Relaxed structures: P63/mmc Ta2GaC(0001) on R-3c GaF3(0001)

9 cells of Ta2GaC(0001) on 4 of GaF3(0001), with [1-210] along [1-210]; the film is strained by +4.0% and +4.0% in the plane and −4.1% along its normal. The learned potential PET-MAD placed the film on the substrate, for up to three pairs of terminations. DFT then relaxed up to 6 Å on each side of the interface, with the rest of the substrate held and the rest of the film rigid, and the same atoms of each slab alone.

The interface (18 C, 108 F, 54 Ga and 36 Ta atoms), relaxed in r2SCAN+rVV10:
216
Lattice="-9.6583 0 0 4.8291 -8.3643 0 0 0 46.08" pbc="T T F"
F 2.479 -6.597 6.672
F 0.064 -2.414 6.672
F -1.402 -7.274 6.881
F -3.817 -3.092 6.881
F -4.212 -7.075 7.264
F -6.627 -2.893 7.264
Ga -2.645 -7.053 8.063
Ga -5.06 -2.871 8.063
Ga 2.52 -6.931 8.336
Ga 0.105 -2.749 8.336
F -0.621 -4.233 9.115
F -3.035 -0.051 9.115
F 1.489 -5.698 9.23
F -5.48 -4.319 9.225
F -0.926 -1.516 9.23
F -7.895 -0.137 9.225
F -0.976 -6.828 9.332
F -3.242 -5.717 9.312
F -3.391 -2.646 9.332
F -5.657 -1.535 9.312
F 3.972 -6.907 9.412
F 1.558 -2.725 9.412
Ga -4.754 -5.56 10.411
Ga -0.062 -5.63 10.36
Ga -7.169 -1.378 10.411
Ga -2.477 -1.447 10.36
F 0.876 -4.367 11.438
F -1.539 -0.184 11.438
F -4.156 -6.976 11.502
F 0.671 -6.984 11.466
F -6.333 -5.432 11.477
F -1.544 -5.421 11.491
F -3.943 -4.28 11.5
F -6.571 -2.794 11.502
F -1.744 -2.802 11.466
F -8.748 -1.25 11.477
F -3.959 -1.239 11.491
F -6.358 -0.098 11.5
Ga 0.004 -8.352 12.594
Ga -2.41 -4.17 12.594
Ga 2.405 -4.194 12.572
Ga -0.009 -0.012 12.572
F -3.293 -8.237 13.675
F 1.536 -8.237 13.675
F -0.879 -7.098 13.675
F 3.951 -7.098 13.675
F -3.072 -5.576 13.675
F 1.757 -5.576 13.675
F -5.708 -4.054 13.675
F -0.879 -4.054 13.675
F -3.293 -2.916 13.675
F 1.536 -2.916 13.675
F -5.487 -1.394 13.675
F -0.657 -1.394 13.675
Ga -2.415 -6.97 14.774
Ga 2.415 -6.97 14.774
Ga -4.829 -2.788 14.774
Ga 0 -2.788 14.774
F -3.95 -6.843 15.872
F 0.879 -6.843 15.872
F -1.536 -5.704 15.872
F 3.293 -5.704 15.872
F -4.172 -4.182 15.872
F 0.657 -4.182 15.872
F -6.365 -2.66 15.872
F -1.536 -2.66 15.872
F -3.951 -1.522 15.872
F 0.879 -1.522 15.872
F -6.586 0 15.872
F -1.757 0 15.872
Ga -4.829 -5.576 16.971
Ga 0 -5.576 16.971
Ga -7.244 -1.394 16.971
Ga -2.415 -1.394 16.971
F -5.487 -6.97 18.07
F -0.657 -6.97 18.07
F -3.293 -5.449 18.07
F 1.536 -5.449 18.07
F -5.708 -4.31 18.07
F -0.879 -4.31 18.07
F -7.901 -2.788 18.07
F -3.072 -2.788 18.07
F -5.708 -1.266 18.07
F -0.879 -1.266 18.07
F -8.122 -0.128 18.07
F -3.293 -0.128 18.07
Ga -2.415 -4.182 19.169
Ga 2.415 -4.182 19.169
Ga -4.829 0 19.169
Ga 0 0 19.169
F -1.536 -8.237 20.268
F 3.293 -8.237 20.268
F -3.95 -7.098 20.268
F 0.879 -7.098 20.268
F -1.757 -5.576 20.268
F 3.072 -5.576 20.268
F -3.95 -4.054 20.268
F 0.879 -4.054 20.268
F -6.365 -2.916 20.268
F -1.536 -2.916 20.268
F -4.172 -1.394 20.268
F 0.657 -1.394 20.268
Ga -4.831 -2.786 21.348
Ga -2.404 -6.975 21.366
Ga 2.406 -6.972 21.367
Ga -0.004 -2.783 21.365
F -5.679 -6.825 22.389
F -3.272 -5.651 22.396
F -5.511 -4.165 22.447
F -8.101 -2.69 22.43
F -0.945 -1.553 22.45
F -7.855 -0.043 22.425
F -3.119 -0.011 22.423
F -0.916 -6.816 22.535
F 1.504 -5.771 22.531
F -0.588 -4.174 22.481
F -3.329 -2.691 22.495
F -5.69 -1.539 22.471
Ga -4.791 -5.549 23.481
Ga -7.228 -1.457 23.549
Ga -0.02 -5.559 23.639
Ga -2.498 -1.386 23.556
F -4.033 -7.012 24.429
F 3.228 -8.319 24.467
F -6.343 -5.563 24.549
F 0.76 -1.356 24.488
F -1.557 -5.219 24.658
F -4.041 -4.367 24.748
F -6.623 -2.805 24.732
F -1.841 -2.674 24.747
F -3.962 -1.191 24.725
F -6.439 -0.188 24.671
F 0.919 -4.385 24.807
F 0.497 -6.909 24.883
Ga 4.799 -8.328 25.426
Ga -7.095 -4.374 25.814
Ga -2.482 -4.127 25.916
Ga -4.984 -0.019 25.939
F -5.245 -6.83 26.576
F -1.983 -6.647 26.564
F -8.289 -0.282 26.647
F -1.105 -0.973 26.664
F 1.17 -2.708 27.335
F -5.025 -2.759 27.361
Ta -1.808 -6.407 28.469
Ta -6.701 -3.811 28.476
Ta -3.342 -3.646 28.491
Ta -4.991 -0.803 28.53
Ta -5.111 -6.391 28.559
Ta 1.369 -6.429 28.593
Ta -0.289 -3.675 28.598
Ta -1.865 -0.898 28.568
Ta -8.237 -0.845 28.595
C -3.445 -7.305 29.618
C -6.646 -1.837 29.583
C -0.201 -1.778 29.647
C 2.994 -7.384 29.671
C -0.233 -7.332 29.703
C -5.024 -4.57 29.657
C -1.851 -4.624 29.748
C 1.344 -4.589 29.7
C -3.457 -1.81 29.69
Ta -1.839 -8.29 30.837
Ta 4.615 -8.294 30.847
Ta -3.456 -5.506 30.846
Ta -5.08 -2.727 30.825
Ta 1.412 -2.739 30.849
Ta 1.38 -8.3 30.874
Ta -0.236 -5.507 30.869
Ta 2.974 -5.505 30.869
Ta -1.831 -2.714 30.868
Ga -5.053 -6.444 32.951
Ga -1.834 -6.444 32.951
Ga 1.385 -6.444 32.951
Ga -6.663 -3.656 32.951
Ga -3.444 -3.656 32.951
Ga -0.224 -3.656 32.951
Ga -8.273 -0.868 32.951
Ga -5.053 -0.868 32.951
Ga -1.834 -0.868 32.951
Ta -1.835 -8.3 35.02
Ta 1.385 -8.3 35.02
Ta 4.604 -8.3 35.02
Ta -3.445 -5.511 35.02
Ta -0.225 -5.511 35.02
Ta 2.994 -5.511 35.02
Ta -5.054 -2.723 35.02
Ta -1.835 -2.723 35.02
Ta 1.385 -2.723 35.02
C -3.442 -7.367 36.21
C -0.222 -7.367 36.21
C 2.997 -7.367 36.21
C -5.051 -4.579 36.21
C -1.832 -4.579 36.21
C 1.387 -4.579 36.21
C -6.661 -1.791 36.21
C -3.442 -1.791 36.21
C -0.222 -1.791 36.21
Ta -5.051 -6.436 37.39
Ta -1.831 -6.436 37.39
Ta 1.388 -6.436 37.39
Ta -6.66 -3.648 37.39
Ta -3.441 -3.648 37.39
Ta -0.222 -3.648 37.39
Ta -8.27 -0.86 37.39
Ta -5.051 -0.86 37.39
Ta -1.831 -0.86 37.39
Ga -1.833 -8.298 39.467
Ga 1.387 -8.298 39.467
Ga 4.606 -8.298 39.467
Ga -3.443 -5.51 39.467
Ga -0.223 -5.51 39.467
Ga 2.996 -5.51 39.467
Ga -5.052 -2.722 39.467
Ga -1.833 -2.722 39.467
Ga 1.387 -2.722 39.467

The strained slab of P63/mmc Ta2GaC(0001) alone (18 C, 18 Ga and 36 Ta atoms), relaxed in r2SCAN+rVV10:
72
Lattice="-9.6583 0 0 4.8291 -8.3643 0 0 0 24" pbc="T T F"
Ta -5.112 -6.452 6.566
Ta -1.893 -6.452 6.566
Ta 1.327 -6.452 6.566
Ta -6.722 -3.664 6.566
Ta -3.503 -3.664 6.566
Ta -0.283 -3.664 6.566
Ta -8.332 -0.876 6.566
Ta -5.112 -0.876 6.566
Ta -1.893 -0.876 6.566
C -3.505 -7.38 7.667
C -0.286 -7.38 7.667
C 2.934 -7.38 7.667
C -5.115 -4.592 7.667
C -1.895 -4.592 7.667
C 1.324 -4.592 7.667
C -6.725 -1.804 7.667
C -3.505 -1.804 7.667
C -0.286 -1.804 7.667
Ta -1.899 -8.307 8.852
Ta 1.321 -8.307 8.853
Ta 4.54 -8.307 8.853
Ta -3.509 -5.519 8.852
Ta -0.289 -5.519 8.853
Ta 2.93 -5.519 8.853
Ta -5.118 -2.731 8.852
Ta -1.899 -2.731 8.852
Ta 1.321 -2.731 8.853
Ga -5.115 -6.451 10.943
Ga -1.896 -6.451 10.943
Ga 1.324 -6.451 10.943
Ga -6.725 -3.663 10.943
Ga -3.505 -3.663 10.943
Ga -0.286 -3.663 10.943
Ga -8.335 -0.875 10.943
Ga -5.115 -0.875 10.943
Ga -1.896 -0.875 10.943
Ta -1.896 -8.307 13.011
Ta 1.323 -8.307 13.011
Ta 4.542 -8.307 13.011
Ta -3.506 -5.519 13.011
Ta -0.287 -5.519 13.011
Ta 2.933 -5.519 13.011
Ta -5.116 -2.731 13.011
Ta -1.896 -2.731 13.011
Ta 1.323 -2.731 13.011
C -3.503 -7.375 14.202
C -0.284 -7.375 14.202
C 2.936 -7.375 14.202
C -5.113 -4.587 14.202
C -1.894 -4.587 14.202
C 1.326 -4.587 14.202
C -6.723 -1.799 14.202
C -3.503 -1.799 14.202
C -0.284 -1.799 14.202
Ta -5.112 -6.443 15.382
Ta -1.893 -6.443 15.382
Ta 1.327 -6.443 15.382
Ta -6.722 -3.655 15.382
Ta -3.503 -3.655 15.382
Ta -0.283 -3.655 15.382
Ta -8.332 -0.867 15.382
Ta -5.112 -0.867 15.382
Ta -1.893 -0.867 15.382
Ga -1.894 -8.306 17.458
Ga 1.325 -8.306 17.458
Ga 4.544 -8.306 17.458
Ga -3.504 -5.518 17.458
Ga -0.285 -5.518 17.458
Ga 2.935 -5.518 17.458
Ga -5.114 -2.729 17.458
Ga -1.894 -2.729 17.458
Ga 1.325 -2.729 17.458

The interface (18 C, 108 F, 54 Ga and 36 Ta atoms), relaxed in r2SCAN+rVV10:
216
Lattice="-9.6583 0 0 4.8291 -8.3643 0 0 0 48" pbc="T T F"
F 2.068 -6.608 7.178
F -0.347 -2.426 7.178
Ga 1.887 -6.741 8.881
Ga -0.528 -2.559 8.881
F -0.037 -6.668 9.34
F -2.451 -2.486 9.34
F -3.871 -5.138 9.421
F -6.285 -0.956 9.421
F 3.67 -6.696 9.619
F -0.715 -4.225 9.628
F 1.255 -2.514 9.619
F -3.13 -0.043 9.628
F 1.726 -5.182 9.885
F -0.689 -1 9.885
Ga -4.861 -5.651 10.738
Ga -7.276 -1.469 10.738
Ga 0.027 -5.488 10.777
Ga -2.387 -1.306 10.777
F -4.179 -7.064 11.739
F -6.594 -2.882 11.739
F 0.658 -6.936 11.846
F -1.561 -5.437 11.77
F -1.757 -2.754 11.846
F -3.976 -1.255 11.77
F -6.323 -5.428 11.883
F -3.998 -4.329 11.88
F -8.737 -1.246 11.883
F -6.412 -0.147 11.88
F 0.803 -4.255 11.983
F -1.612 -0.072 11.983
Ga -0.02 -8.356 12.909
Ga -2.435 -4.174 12.909
Ga 4.821 -8.356 12.97
Ga 2.406 -4.174 12.97
F -3.301 -8.225 14.041
F 1.505 -8.222 14.033
F -0.892 -7.105 14.031
F -3.04 -5.587 14.017
F 1.765 -5.579 14.04
F -5.715 -4.043 14.041
F -0.91 -4.04 14.033
F -3.306 -2.923 14.031
F -5.455 -1.405 14.017
F -0.649 -1.397 14.04
F 3.966 -7.07 14.053
F 1.552 -2.888 14.053
Ga -2.415 -6.97 15.139
Ga 2.415 -6.97 15.139
Ga -4.829 -2.788 15.139
Ga 0 -2.788 15.139
F -3.95 -6.843 16.238
F 0.879 -6.843 16.238
F -1.536 -5.704 16.238
F 3.293 -5.704 16.238
F -4.172 -4.182 16.238
F 0.657 -4.182 16.238
F -6.365 -2.66 16.238
F -1.536 -2.66 16.238
F -3.951 -1.522 16.238
F 0.879 -1.522 16.238
F -6.586 0 16.238
F -1.757 0 16.238
Ga -4.829 -5.576 17.337
Ga 0 -5.576 17.337
Ga -7.244 -1.394 17.337
Ga -2.415 -1.394 17.337
F -5.487 -6.97 18.435
F -0.657 -6.97 18.435
F -3.293 -5.449 18.435
F 1.536 -5.449 18.435
F -5.708 -4.31 18.435
F -0.879 -4.31 18.435
F -7.901 -2.788 18.435
F -3.072 -2.788 18.435
F -5.708 -1.266 18.435
F -0.879 -1.266 18.435
F -8.122 -0.128 18.435
F -3.293 -0.128 18.435
Ga -2.415 -4.182 19.534
Ga 2.415 -4.182 19.534
Ga -4.829 0 19.534
Ga 0 0 19.534
F -1.536 -8.237 20.633
F 3.293 -8.237 20.633
F -3.95 -7.098 20.633
F 0.879 -7.098 20.633
F -1.757 -5.576 20.633
F 3.072 -5.576 20.633
F -3.95 -4.054 20.633
F 0.879 -4.054 20.633
F -6.365 -2.916 20.633
F -1.536 -2.916 20.633
F -4.172 -1.394 20.633
F 0.657 -1.394 20.633
Ga -2.415 -6.97 21.732
Ga 2.415 -6.97 21.732
Ga -4.829 -2.788 21.732
Ga 0 -2.788 21.732
F -3.035 -8.363 22.815
F -0.909 -6.851 22.845
F -5.71 -6.788 22.833
F 1.471 -5.78 22.841
F -3.288 -5.683 22.835
F -0.689 -4.189 22.791
F -8.105 -2.662 22.805
F -3.3 -2.651 22.818
F -0.884 -1.569 22.832
F -5.688 -1.499 22.829
F -3.068 -0.027 22.815
F -5.434 -4.154 22.872
Ga -4.798 -5.567 23.943
Ga -0.085 -5.555 23.925
Ga -7.222 -1.405 23.891
Ga -2.4 -1.417 23.935
F 0.921 -4.297 24.845
F -8.797 -1.151 24.859
F -1.508 -0.037 24.857
F -4.028 -6.978 24.957
F -1.628 -5.486 25.031
F -6.331 -5.353 25.018
F -6.476 -2.772 24.966
F -4.03 -1.344 24.965
F 0.457 -6.967 25.074
F -1.984 -2.844 25.076
F -6.433 -0.182 25.168
F -4.003 -4.458 25.292
Ga -4.782 -8.308 26.032
Ga -7.279 -4.093 26.073
Ga -4.803 -0.105 26.061
Ga -2.454 -4.327 26.329
F 1.391 -2.623 26.664
F -0.95 -1.293 26.846
F 1.641 -8.204 26.925
F -5.535 -6.825 26.935
F 1.658 -5.586 26.946
F -0.745 -4.05 26.91
F -5.492 -0.789 27.626
F -8.463 -0.169 27.582
F -2.574 -5.759 27.662
F -6.35 -3.69 27.694
F -3.415 -3.347 27.667
Ga 0.007 -2.552 27.894
Ga 2.584 -6.945 28.03
F -0.421 -6.87 28.672
Ta -2.16 -6.035 29.784
Ta -6.934 -3.375 29.831
Ta -3.593 -3.266 29.825
Ta -5.263 -0.561 29.805
Ta -8.575 -0.498 29.839
Ta -5.275 -6.139 29.995
Ta -2.088 -0.57 30.02
Ta 1.147 -6.011 30.056
Ta -0.442 -3.309 30.179
C -2.063 -7.941 30.89
C -5.286 -2.412 30.939
C 1.102 -7.967 31.035
C -3.691 -5.115 31.031
C 4.394 -7.967 31.099
C -0.574 -5.228 31.081
C 2.806 -5.125 31.096
C 1.229 -2.323 31.078
C -2.13 -2.404 31.158
Ta -0.505 -7.054 32.205
Ta -3.631 -7.027 32.205
Ta 2.755 -7.019 32.246
Ta -5.276 -4.194 32.197
Ta -3.731 -1.452 32.234
Ta -6.868 -1.425 32.183
Ta -2.118 -4.282 32.261
Ta 1.172 -4.242 32.279
Ta -0.452 -1.428 32.278
Ga -5.301 -6.094 34.331
Ga -2.081 -6.094 34.331
Ga 1.138 -6.094 34.331
Ga -6.91 -3.306 34.331
Ga -3.691 -3.306 34.331
Ga -0.472 -3.306 34.331
Ga -8.52 -0.518 34.331
Ga -5.301 -0.518 34.331
Ga -2.081 -0.518 34.331
Ta -3.689 -7.021 36.4
Ta -0.469 -7.021 36.4
Ta 2.75 -7.021 36.4
Ta -5.298 -4.233 36.4
Ta -2.079 -4.233 36.4
Ta 1.14 -4.233 36.4
Ta -6.908 -1.445 36.4
Ta -3.689 -1.445 36.4
Ta -0.469 -1.445 36.4
C -2.075 -7.952 37.59
C 1.144 -7.952 37.59
C 4.364 -7.952 37.59
C -3.685 -5.163 37.59
C -0.465 -5.163 37.59
C 2.754 -5.163 37.59
C -5.295 -2.375 37.59
C -2.075 -2.375 37.59
C 1.144 -2.375 37.59
Ta -5.293 -6.092 38.77
Ta -2.073 -6.092 38.77
Ta 1.146 -6.092 38.77
Ta -6.902 -3.304 38.77
Ta -3.683 -3.304 38.77
Ta -0.463 -3.304 38.77
Ta -8.512 -0.516 38.77
Ta -5.293 -0.516 38.77
Ta -2.073 -0.516 38.77
Ga -3.687 -7.022 40.847
Ga -0.467 -7.022 40.847
Ga 2.752 -7.022 40.847
Ga -5.296 -4.234 40.847
Ga -2.077 -4.234 40.847
Ga 1.143 -4.234 40.847
Ga -6.906 -1.446 40.847
Ga -3.687 -1.446 40.847
Ga -0.467 -1.446 40.847

The interface (18 C, 108 F, 54 Ga and 36 Ta atoms), relaxed in r2SCAN+rVV10:
216
Lattice="-9.6583 0 0 4.8291 -8.3643 0 0 0 46.08" pbc="T T F"
F 2.479 -6.597 6.749
F 0.064 -2.414 6.749
F -1.402 -7.274 6.958
F -3.817 -3.092 6.958
F -4.212 -7.075 7.341
F -6.627 -2.893 7.341
Ga -2.645 -7.053 8.14
Ga -5.06 -2.871 8.14
Ga 2.52 -6.931 8.413
Ga 0.105 -2.749 8.413
F -0.621 -4.233 9.192
F -3.035 -0.051 9.192
F 1.489 -5.698 9.307
F -5.48 -4.319 9.302
F -0.926 -1.516 9.307
F -7.895 -0.137 9.302
F -0.976 -6.828 9.409
F -3.242 -5.717 9.389
F -3.391 -2.646 9.409
F -5.657 -1.535 9.389
F 3.972 -6.907 9.489
F 1.558 -2.725 9.489
Ga -0.062 -5.63 10.437
Ga -2.477 -1.447 10.437
Ga -4.754 -5.56 10.488
Ga -7.169 -1.378 10.488
F 0.671 -6.984 11.543
F 0.876 -4.367 11.515
F -1.744 -2.802 11.543
F -1.539 -0.184 11.515
F -4.156 -6.976 11.579
F -6.333 -5.432 11.553
F -1.544 -5.421 11.568
F -3.943 -4.28 11.577
F -6.571 -2.794 11.579
F -8.748 -1.25 11.553
F -3.959 -1.239 11.568
F -6.358 -0.098 11.577
Ga 2.405 -4.194 12.649
Ga -0.009 -0.012 12.649
Ga 0.004 -8.352 12.671
Ga -2.41 -4.17 12.671
F -3.293 -8.237 13.752
F 1.536 -8.237 13.752
F -0.879 -7.098 13.752
F 3.951 -7.098 13.752
F -3.072 -5.576 13.752
F 1.757 -5.576 13.752
F -5.708 -4.054 13.752
F -0.879 -4.054 13.752
F -3.293 -2.916 13.752
F 1.536 -2.916 13.752
F -5.487 -1.394 13.752
F -0.657 -1.394 13.752
Ga -2.415 -6.97 14.85
Ga 2.415 -6.97 14.85
Ga -4.829 -2.788 14.85
Ga 0 -2.788 14.85
F -3.95 -6.843 15.949
F 0.879 -6.843 15.949
F -1.536 -5.704 15.949
F 3.293 -5.704 15.949
F -4.172 -4.182 15.949
F 0.657 -4.182 15.949
F -6.365 -2.66 15.949
F -1.536 -2.66 15.949
F -3.951 -1.522 15.949
F 0.879 -1.522 15.949
F -6.586 0 15.949
F -1.757 0 15.949
Ga -4.829 -5.576 17.048
Ga 0 -5.576 17.048
Ga -7.244 -1.394 17.048
Ga -2.415 -1.394 17.048
F -5.487 -6.97 18.147
F -0.657 -6.97 18.147
F -3.293 -5.449 18.147
F 1.536 -5.449 18.147
F -5.708 -4.31 18.147
F -0.879 -4.31 18.147
F -7.901 -2.788 18.147
F -3.072 -2.788 18.147
F -5.708 -1.266 18.147
F -0.879 -1.266 18.147
F -8.122 -0.128 18.147
F -3.293 -0.128 18.147
Ga -2.415 -4.182 19.246
Ga 2.415 -4.182 19.246
Ga -4.829 0 19.246
Ga 0 0 19.246
F -1.536 -8.237 20.345
F 3.293 -8.237 20.345
F -3.95 -7.098 20.345
F 0.879 -7.098 20.345
F -1.757 -5.576 20.345
F 3.072 -5.576 20.345
F -3.95 -4.054 20.345
F 0.879 -4.054 20.345
F -6.365 -2.916 20.345
F -1.536 -2.916 20.345
F -4.172 -1.394 20.345
F 0.657 -1.394 20.345
Ga -2.407 -6.966 21.416
Ga 2.418 -6.976 21.45
Ga -4.827 -2.786 21.439
Ga -0.004 -2.799 21.442
F -3.1 -8.325 22.52
F -5.691 -6.821 22.52
F -5.422 -4.191 22.536
F -0.653 -4.203 22.549
F -3.283 -2.654 22.521
F -8.131 -2.625 22.519
F -5.72 -1.502 22.486
F -0.87 -1.535 22.544
F -0.904 -6.848 22.564
F 1.505 -5.757 22.557
F -3.23 -5.704 22.552
F -3.034 -0.012 22.562
Ga -4.751 -5.601 23.623
Ga -2.394 -1.434 23.649
Ga -7.255 -1.326 23.586
Ga -0.037 -5.607 23.665
F -6.594 -2.736 24.606
F -6.237 -0.132 24.643
F -4.255 -7.073 24.709
F -6.28 -5.396 24.669
F -3.892 -4.329 24.742
F 0.916 -4.338 24.659
F -8.773 -1.265 24.732
F 0.649 -6.968 24.811
F -1.719 -2.782 24.774
F -3.937 -1.371 24.751
F -1.602 -0.172 24.813
F -1.458 -5.406 24.926
Ga -7.192 -4.128 25.673
Ga -4.771 -0.079 25.871
Ga -0.01 -0.08 25.919
Ga -2.465 -4.149 25.993
F 2.146 -5.664 26.734
F -5.735 -3.489 26.733
F -3.53 -5.889 26.76
F 1.285 -3.13 26.778
F -7.396 -0.332 26.804
Ga -4.21 -0.344 28.332
F -5.544 -5.278 28.426
Ga -2.251 -3.364 28.365
Ga -0.605 -0.269 28.379
Ga -3.483 -6.253 28.548
Ga 2.092 -6.275 28.5
Ga -0.704 -5.97 28.527
Ga -5.539 -2.847 28.497
Ga 0.774 -3.294 28.588
Ga -7.195 -0.525 28.602
Ta 2.487 -7.93 30.474
Ta -5.56 -5.111 30.544
Ta -3.911 -2.324 30.473
Ta -0.738 -2.318 30.5
Ta -3.939 -7.902 30.563
Ta -0.72 -7.872 30.591
Ta -2.305 -5.102 30.607
Ta 0.887 -5.119 30.605
Ta -7.157 -2.345 30.562
C -5.565 -6.957 31.695
C 0.907 -6.988 31.741
C -7.123 -4.198 31.746
C -3.962 -4.179 31.709
C -8.771 -1.406 31.723
C -5.535 -1.4 31.708
C -2.327 -1.398 31.703
C -2.33 -6.973 31.761
C -0.709 -4.156 31.759
Ta 2.511 -6.064 32.911
Ta -3.944 -6.042 32.911
Ta -0.715 -6.043 32.934
Ta -5.529 -3.245 32.904
Ta -2.332 -3.238 32.898
Ta 0.9 -3.25 32.908
Ta -7.156 -0.477 32.916
Ta -3.927 -0.478 32.89
Ta -0.726 -0.463 32.871
Ga -3.928 -7.91 34.974
Ga -0.708 -7.91 34.974
Ga 2.511 -7.91 34.974
Ga -5.537 -5.122 34.974
Ga -2.318 -5.122 34.974
Ga 0.901 -5.122 34.974
Ga -7.147 -2.333 34.974
Ga -3.928 -2.333 34.974
Ga -0.708 -2.333 34.974
Ta -3.935 -6.047 37.05
Ta -0.715 -6.047 37.05
Ta 2.504 -6.047 37.05
Ta -5.544 -3.259 37.05
Ta -2.325 -3.259 37.05
Ta 0.894 -3.259 37.05
Ta -7.154 -0.471 37.05
Ta -3.935 -0.471 37.05
Ta -0.715 -0.471 37.05
C -5.542 -6.978 38.187
C -2.322 -6.978 38.187
C 0.897 -6.978 38.187
C -7.151 -4.189 38.187
C -3.932 -4.189 38.187
C -0.713 -4.189 38.187
C -8.761 -1.401 38.187
C -5.542 -1.401 38.187
C -2.322 -1.401 38.187
Ta -3.934 -7.91 39.374
Ta -0.714 -7.91 39.374
Ta 2.505 -7.91 39.374
Ta -5.543 -5.122 39.374
Ta -2.324 -5.122 39.374
Ta 0.896 -5.122 39.374
Ta -7.153 -2.334 39.374
Ta -3.934 -2.334 39.374
Ta -0.714 -2.334 39.374

The strained slab of P63/mmc Ta2GaC(0001) alone (18 C, 18 Ga and 36 Ta atoms), relaxed in r2SCAN+rVV10:
72
Lattice="-9.6583 0 0 4.8291 -8.3643 0 0 0 24" pbc="T T F"
Ga -3.804 -6.323 6.544
Ga -0.585 -6.323 6.544
Ga 2.635 -6.323 6.544
Ga -5.414 -3.535 6.544
Ga -2.194 -3.535 6.544
Ga 1.025 -3.535 6.544
Ga -7.023 -0.747 6.544
Ga -3.804 -0.747 6.544
Ga -0.585 -0.747 6.544
Ta -3.819 -8.173 8.656
Ta -0.6 -8.173 8.656
Ta 2.62 -8.173 8.656
Ta -5.429 -5.385 8.656
Ta -2.209 -5.385 8.656
Ta 1.01 -5.385 8.656
Ta -7.039 -2.597 8.656
Ta -3.819 -2.597 8.656
Ta -0.6 -2.597 8.656
C -5.428 -7.244 9.828
C -2.208 -7.244 9.828
C 1.011 -7.244 9.828
C -7.038 -4.456 9.828
C -3.818 -4.456 9.828
C -0.599 -4.456 9.828
C -8.647 -1.668 9.828
C -5.428 -1.668 9.828
C -2.208 -1.668 9.828
Ta -3.818 -6.315 10.996
Ta -0.598 -6.315 10.996
Ta 2.621 -6.315 10.996
Ta -5.427 -3.527 10.996
Ta -2.208 -3.527 10.996
Ta 1.012 -3.527 10.996
Ta -7.037 -0.739 10.996
Ta -3.818 -0.739 10.996
Ta -0.598 -0.739 10.996
Ga -3.814 -8.176 13.058
Ga -0.595 -8.176 13.058
Ga 2.624 -8.176 13.058
Ga -5.424 -5.388 13.058
Ga -2.205 -5.388 13.058
Ga 1.015 -5.388 13.058
Ga -7.034 -2.6 13.058
Ga -3.814 -2.6 13.058
Ga -0.595 -2.6 13.058
Ta -3.821 -6.314 15.134
Ta -0.602 -6.314 15.134
Ta 2.617 -6.314 15.134
Ta -5.431 -3.526 15.134
Ta -2.212 -3.526 15.134
Ta 1.008 -3.526 15.134
Ta -7.041 -0.738 15.134
Ta -3.821 -0.738 15.134
Ta -0.602 -0.738 15.134
C -5.428 -7.244 16.271
C -2.209 -7.244 16.271
C 1.011 -7.244 16.271
C -7.038 -4.456 16.271
C -3.819 -4.456 16.271
C -0.599 -4.456 16.271
C -8.648 -1.668 16.271
C -5.428 -1.668 16.271
C -2.209 -1.668 16.271
Ta -3.82 -8.177 17.458
Ta -0.601 -8.177 17.458
Ta 2.619 -8.177 17.458
Ta -5.43 -5.389 17.458
Ta -2.21 -5.389 17.458
Ta 1.009 -5.389 17.458
Ta -7.04 -2.601 17.458
Ta -3.82 -2.601 17.458
Ta -0.601 -2.601 17.458
